Relaxed crystal structures

Fe5Ir (Cmmm), relaxed in r2SCAN:
{"group": "Cmmm", "cell": {"a": 4.121, "b": 8.767, "c": 4.106}, "sites": [["Fe", "2a", 0, 0, 0], ["Fe", "4i", 0, 0.3301, 0], ["Fe", "4j", 0, 0.168, 0.5], ["Ir", "2c", 0.5, 0, 0.5]]}

MnNi5 (C2/m), relaxed in r2SCAN:
{"group": "C2/m", "cell": {"a": 4.319, "b": 7.522, "c": 4.31, "beta": 109.38}, "sites": [["Mn", "2a", 0, 0, 0], ["Ni", "4g", 0, 0.3344, 0], ["Ni", "2d", 0, 0.5, 0.5], ["Ni", "4h", 0, 0.1729, 0.5]]}

FePt8 (I4/mmm), relaxed in r2SCAN:
{"group": "I4/mmm", "cell": {"a": 8.317, "c": 3.908}, "sites": [["Fe", "2a", 0, 0, 0], ["Pt", "8h", 0.3377, 0.3377, 0], ["Pt", "8i", 0.3289, 0, 0]]}

Ti3Co5 (Cmmm), relaxed in r2SCAN:
{"group": "Cmmm", "cell": {"a": 5.907, "b": 8.23, "c": 4.143}, "sites": [["Ti", "2a", 0, 0, 0], ["Ti", "4j", 0, 0.2673, 0.5], ["Co", "2b", 0.5, 0, 0], ["Co", "4e", 0.25, 0.25, 0], ["Co", "4h", 0.2361, 0, 0.5]]}

MnFe8 (I4/mmm), relaxed in r2SCAN:
{"group": "I4/mmm", "cell": {"a": 8.434, "c": 3.007}, "sites": [["Mn", "2a", 0, 0, 0], ["Fe", "8h", 0.3297, 0.3297, 0], ["Fe", "8i", 0.3335, 0, 0]]}

FeNi5 (Cmmm), relaxed in r2SCAN:
{"group": "Cmmm", "cell": {"a": 3.505, "b": 10.454, "c": 3.514}, "sites": [["Fe", "2a", 0, 0, 0], ["Ni", "2c", 0.5, 0, 0.5], ["Ni", "4i", 0, 0.335, 0], ["Ni", "4j", 0, 0.1676, 0.5]]}
